Relaxed point defects in Cu2CdGeSe4 (I-42m)

Each is one defect in a periodic cell, named by the atoms that it adds and removes. Nearby atoms may have rearranged, and its site needn't be the most stable one. Unless it was free, the lattice is the bulk crystal's, which may come from another functional.

Ge in place of one Cu atom (Cd6Cu11Ge7Se24, charge +2, atomic moments summing to 0.8 μB), relaxed in r2SCAN:
48
Lattice="2.8868 -8.6605 -5.5411 2.8868 8.6605 -5.5411 8.6605 -2.8868 5.5411" pbc="T T T"
Cu 5.784 -2.904 -8.303
Se 7.121 -4.453 -7.068
Se 4.471 -1.333 -7.068
Se 10.195 -1.346 -7.056
Se 7.222 1.238 -6.939
Se 4.322 4.521 -6.941
Ge 5.817 -5.811 -5.604
Cd 8.655 -2.907 -5.54
Ge 5.738 -0.06 -5.475
Se 4.531 -4.304 -4.165
Se 7.116 -7.081 -4.054
Se 10.214 -4.446 -4.05
Se 12.785 -1.432 -4.13
Se 7.119 -1.357 -4.012
Se 4.458 1.323 -4.012
Se 10.218 1.307 -4.01
Se 7.091 4.443 -4.009
Se 4.428 7.107 -4.034
Cu 5.818 -8.677 -2.842
Ge 2.898 -5.758 -2.78
Cu 8.668 -5.771 -2.774
Cu 2.876 0.007 -2.762
Cu 8.649 -0.013 -2.753
Cu 5.812 -2.881 -2.689
Cu 11.515 -2.935 -2.716
Cu 5.794 2.865 -2.745
Se 9.985 -7.356 -1.538
Se 7.345 -4.245 -1.486
Se 4.214 -1.551 -1.506
Se 9.979 -1.572 -1.495
Se 1.542 1.571 -1.535
Se 7.344 1.551 -1.501
Se 9.978 4.213 -1.514
Ge 8.597 -8.617 -0.054
Cd 11.455 -5.701 -0.101
Cd 0.049 -0.047 -0.081
Ge 8.641 -2.879 0.011
Ge 2.936 -2.839 0.049
Cd 5.791 0.006 -0.006
Ge 8.661 2.886 0.001
Cd 5.831 -5.715 0.093
Cd 11.468 -0.082 0.091
Se 9.995 -4.198 1.493
Se 7.32 -1.554 1.502
Se 9.993 1.582 1.511
Cu 8.639 -5.737 2.724
Cu 8.666 0.008 2.73
Cu 5.767 -2.882 2.769

Ge in place of one Cd atom (Cd5Cu12Ge7Se24, charge +2), relaxed in r2SCAN:
48
Lattice="2.8868 -8.6605 -5.5411 2.8868 8.6605 -5.5411 8.6605 -2.8868 5.5411" pbc="T T T"
Cu 5.79 -2.847 -8.326
Cu 8.61 -0.006 -8.318
Cu 5.763 2.829 -8.317
Se 7.058 -4.485 -7.075
Se 10.189 -1.353 -7.075
Se 4.435 4.424 -7.07
Se 4.444 -1.329 -7.032
Se 7.105 1.332 -6.987
Cd 8.618 -2.904 -5.558
Ge 5.756 -5.772 -5.493
Ge 5.757 -0.011 -5.509
Cd 8.672 2.884 -5.491
Se 7.107 -7.118 -4.054
Se 12.957 -1.426 -4.119
Se 4.348 7.202 -4.131
Se 4.422 -4.45 -4.029
Se 10.2 -4.426 -4.027
Se 7.104 -1.337 -4.029
Se 4.437 1.344 -4.012
Se 10.26 1.282 -4.013
Se 7.083 4.502 -4.013
Cu 8.643 -5.774 -2.759
Cu 5.781 -2.9 -2.767
Cu 11.573 -2.878 -2.784
Cu 2.858 0.007 -2.76
Cu 8.645 0 -2.763
Cu 5.795 2.894 -2.772
Se 10.001 -7.337 -1.532
Se 7.311 -4.238 -1.492
Se 10.01 -1.553 -1.522
Se 4.236 -1.543 -1.532
Se 1.459 1.45 -1.46
Se 7.395 1.621 -1.524
Se 10.095 4.299 -1.436
Ge 8.645 -8.65 -0.07
Ge 2.91 -2.886 -0.073
Cd 11.548 -5.779 -0.011
Ge 8.678 -2.901 -0.034
Cd 5.801 0.034 -0.042
Cd 11.546 -0.014 0
Ge 8.661 2.889 0.08
Se 7.344 -1.549 1.436
Se 9.995 -4.219 1.473
Se 10.013 1.547 1.537
Cu 8.662 -5.746 2.774
Cu 5.832 -2.876 2.769
Cu 8.666 -0.046 2.779
Ge 8.652 -2.881 5.534

One Cu vacancy (Cd16Cu31Ge16Se64, charge -1), relaxed in r2SCAN:
127
Lattice="0 -11.5473 -11.0822 -11.5473 0 -11.0822 11.5473 0 -11.0822" pbc="T T T"
Cu 2.841 -11.49 -30.402
Se 1.201 -10.185 -29.258
Cd 2.798 -8.703 -27.766
Ge 0.022 -11.546 -27.729
Ge 5.761 -11.538 -27.704
Se -1.336 -10.234 -26.227
Se 4.416 -10.199 -26.23
Se 1.318 -7.086 -26.225
Cu -0.005 -8.664 -24.969
Cu 2.872 -11.542 -24.948
Cu 8.653 -11.54 -24.912
Cu -5.761 -8.663 -24.941
Cu 5.747 -8.654 -24.943
Cu 2.865 -5.766 -24.938
Se -4.214 -10 -23.666
Se 1.544 -9.987 -23.673
Se 7.297 -9.986 -23.669
Se -1.553 -7.332 -23.678
Se 4.203 -7.318 -23.665
Se 1.544 -4.205 -23.666
Ge -2.889 -8.656 -22.175
Ge 2.879 -8.661 -22.171
Cd -0.009 -5.769 -22.166
Cd 5.766 -5.772 -22.15
Ge 2.865 -2.868 -22.159
Cd -5.779 -11.541 -22.146
Cd 11.497 -11.461 -22.079
Ge 8.651 -8.689 -22.149
Se -7.339 -9.993 -20.667
Se -1.564 -9.988 -20.668
Se 4.21 -9.984 -20.66
Se -4.221 -7.334 -20.666
Se 1.551 -7.328 -20.667
Se 7.328 -7.32 -20.668
Se -1.559 -4.208 -20.668
Se 4.202 -4.206 -20.666
Se 1.556 -1.528 -20.656
Se 9.999 -9.867 -20.609
Cu 8.702 -11.504 -19.454
Cu -5.79 -8.655 -19.387
Cu -0.008 -8.659 -19.392
Cu 5.781 -8.66 -19.388
Cu -2.889 -5.771 -19.397
Cu 2.884 -5.771 -19.39
Cu -0.002 -2.866 -19.393
Cu 5.76 -2.885 -19.382
Cu 8.693 -5.821 -19.32
Se 10.334 -7.131 -18.18
Se -4.444 -10.208 -18.116
Se 1.33 -10.211 -18.121
Se 7.126 -10.212 -18.128
Se -7.134 -7.106 -18.127
Se -1.339 -7.106 -18.12
Se 4.437 -7.108 -18.117
Se -4.449 -4.443 -18.124
Se 1.327 -4.434 -18.124
Se 7.102 -4.447 -18.124
Se -1.35 -1.33 -18.118
Se 4.431 -1.317 -18.122
Cd 8.738 -8.611 -16.687
Ge -0.009 -11.543 -16.625
Ge 5.782 -11.532 -16.638
Cd -2.892 -8.66 -16.601
Cd 2.883 -8.656 -16.604
Ge -5.791 -5.784 -16.636
Ge -0.002 -5.772 -16.625
Ge 5.775 -5.775 -16.622
Ge 11.51 -5.773 -16.649
Cd -2.889 -2.886 -16.618
Cd 2.887 -2.882 -16.61
Cd 8.645 -2.881 -16.612
Se -1.328 -10.214 -15.109
Se 4.448 -10.219 -15.124
Se -4.457 -7.098 -15.121
Se 1.317 -7.103 -15.115
Se 7.118 -7.118 -15.149
Se -1.338 -4.455 -15.12
Se 4.44 -4.451 -15.117
Se -7.104 -4.447 -15.122
Se 10.214 -4.424 -15.122
Se -4.456 -1.326 -15.126
Se 1.317 -1.347 -15.119
Se 7.094 -1.316 -15.117
Cu 8.654 -5.774 -13.863
Cu -2.884 -0.007 -13.86
Cu 2.886 -11.534 -13.838
Cu -0.007 -8.652 -13.817
Cu -2.896 -5.78 -13.836
Cu 2.873 -5.776 -13.834
Cu -5.778 -2.885 -13.849
Cu -0.006 -2.906 -13.839
Cu 5.769 -2.883 -13.848
Se 1.562 -9.986 -12.562
Se -1.572 -7.324 -12.555
Se 4.236 -7.328 -12.59
Se -4.223 -4.213 -12.578
Se 1.531 -4.242 -12.553
Se 7.33 -4.216 -12.584
Se -7.332 -1.554 -12.578
Se -1.557 -1.56 -12.582
Se 4.207 -1.55 -12.585
Se 10.008 -1.527 -12.556
Ge 2.884 -8.626 -11.069
Cd 5.766 -5.768 -11.075
Ge -2.878 -2.897 -11.075
Ge 2.878 -2.892 -11.09
Ge 8.661 -2.876 -11.09
Cd -0.003 0 -11.081
Cd 5.77 -0.001 -11.071
Cd 0.042 -5.849 -10.993
Se -1.569 -4.239 -9.573
Se 4.202 -4.215 -9.581
Se -4.219 -1.565 -9.58
Se 1.55 -1.561 -9.586
Se 7.338 -1.554 -9.578
Se 1.538 -7.449 -9.526
Cu 2.843 -5.816 -8.373
Cu -0.007 -2.905 -8.313
Cu 5.767 -2.884 -8.316
Cu -2.893 0 -8.307
Cu 2.882 -0.003 -8.312
Se 1.34 -4.443 -7.037
Se -1.333 -1.336 -7.043
Se 4.44 -1.33 -7.039
Cd 2.876 -2.888 -5.534
Se 1.33 -1.312 -4.04
Cu -0.007 -2.864 -2.767

Cu in place of one Cd atom (Cd15Cu33Ge16Se64, charge -1), relaxed in r2SCAN:
128
Lattice="0 -11.5473 -11.0822 -11.5473 0 -11.0822 11.5473 0 -11.0822" pbc="T T T"
Se 1.326 -10.22 -29.204
Cd 2.876 -8.666 -27.697
Se -1.336 -10.221 -26.201
Se 4.448 -10.218 -26.204
Se 1.327 -7.095 -26.202
Cu -0.001 -8.659 -24.934
Cu 5.779 -8.668 -24.917
Cu 2.877 -5.766 -24.913
Se -4.231 -9.999 -23.655
Se 1.553 -9.994 -23.662
Se 7.346 -10 -23.664
Se -1.552 -7.324 -23.659
Se 4.221 -7.327 -23.655
Se 1.545 -4.2 -23.663
Cu 11.546 -11.542 -22.155
Ge -2.89 -8.661 -22.171
Ge 2.886 -8.66 -22.163
Cd -0.001 -5.747 -22.151
Ge 8.72 -8.719 -22.148
Cd 5.771 -5.773 -22.126
Ge 2.824 -2.827 -22.145
Se 10.11 -10.108 -20.784
Se 1.433 -1.438 -20.784
Se -7.358 -9.989 -20.656
Se -1.563 -9.989 -20.663
Se 4.22 -9.991 -20.666
Se 7.357 -7.357 -20.678
Se -4.221 -7.334 -20.67
Se 1.557 -7.329 -20.664
Se -1.559 -4.199 -20.659
Se 4.188 -4.19 -20.675
Cu 8.713 -11.51 -19.438
Cu -5.787 -8.667 -19.4
Cu -0.004 -8.659 -19.388
Cu 5.786 -8.663 -19.393
Cu 11.501 -8.706 -19.428
Cu -2.886 -5.771 -19.405
Cu 2.887 -5.763 -19.392
Cu 8.658 -5.786 -19.393
Cu 5.757 -2.889 -19.388
Cu 0.034 -2.84 -19.437
Cu 2.834 -0.044 -19.431
Se -4.448 -10.213 -18.121
Se 1.338 -10.213 -18.124
Se 7.126 -10.223 -18.138
Se -7.111 -7.107 -18.124
Se -1.338 -7.104 -18.123
Se 4.445 -7.107 -18.126
Se 10.215 -7.125 -18.133
Se -4.442 -4.443 -18.126
Se 1.327 -4.424 -18.137
Se 7.106 -4.442 -18.122
Se -1.33 -1.331 -18.122
Se 4.419 -1.329 -18.135
Ge 5.772 -11.537 -16.628
Cd -2.886 -8.666 -16.606
Cd 2.891 -8.658 -16.605
Cd 8.652 -8.66 -16.617
Ge -5.778 -5.773 -16.626
Ge 0.007 -5.774 -16.629
Ge 5.772 -5.774 -16.625
Ge 11.534 -5.774 -16.626
Cd -8.667 -2.882 -16.604
Cd -2.885 -2.881 -16.617
Cd 2.886 -2.893 -16.615
Cd 8.655 -2.889 -16.599
Ge -0.004 -0.001 -16.628
Ge 5.769 -0.01 -16.627
Se -1.323 -10.224 -15.122
Se 4.427 -10.228 -15.109
Se -4.451 -7.103 -15.118
Se 1.321 -7.116 -15.112
Se 7.097 -7.1 -15.114
Se -1.334 -4.455 -15.123
Se -7.105 -4.448 -15.114
Se 4.447 -4.448 -15.114
Se 10.226 -4.429 -15.106
Se -4.457 -1.332 -15.122
Se 1.326 -1.332 -15.12
Se 7.117 -1.317 -15.108
Cu -0.005 -2.895 -13.85
Cu 2.886 0 -13.851
Cu 2.831 -11.508 -13.805
Cu 0.043 -8.709 -13.811
Cu 5.76 -8.666 -13.846
Cu -2.888 -5.782 -13.835
Cu 2.881 -5.784 -13.845
Cu 8.662 -5.764 -13.846
Cu -5.785 -2.882 -13.833
Cu 5.787 -2.882 -13.848
Cu 11.507 -2.833 -13.803
Cu -2.901 -0.003 -13.846
Cu 8.709 -0.035 -13.803
Se 4.194 -7.352 -12.571
Se -1.55 -7.347 -12.587
Se -4.224 -4.222 -12.573
Se 1.548 -4.227 -12.576
Se 7.352 -4.195 -12.573
Se -1.556 -1.555 -12.58
Se 4.225 -1.552 -12.578
Se -7.35 -1.548 -12.582
Se 1.435 -10.108 -12.458
Se 10.108 -1.436 -12.456
Ge 2.825 -8.715 -11.103
Cd -0.008 -5.804 -11.071
Cd 5.772 -5.773 -11.097
Ge -2.892 -2.887 -11.082
Ge 2.885 -2.888 -11.09
Ge 8.715 -2.83 -11.104
Cd -5.811 0.001 -11.064
Cd -0.002 0 -11.071
Cd 5.801 -0.002 -11.069
Se 1.55 -7.35 -9.575
Se -1.562 -4.221 -9.584
Se 4.214 -4.217 -9.589
Se -4.226 -1.56 -9.582
Se 1.557 -1.562 -9.582
Se 7.35 -1.556 -9.576
Cu 2.879 -5.78 -8.322
Cu -0.004 -2.894 -8.307
Cu 5.777 -2.884 -8.321
Cu -2.895 -0.002 -8.309
Cu 2.892 -0.004 -8.311
Se 1.334 -4.445 -7.038
Se -1.339 -1.338 -7.04
Se 4.445 -1.338 -7.04
Ge -0.002 0 -5.545
Se 1.32 -1.322 -4.039
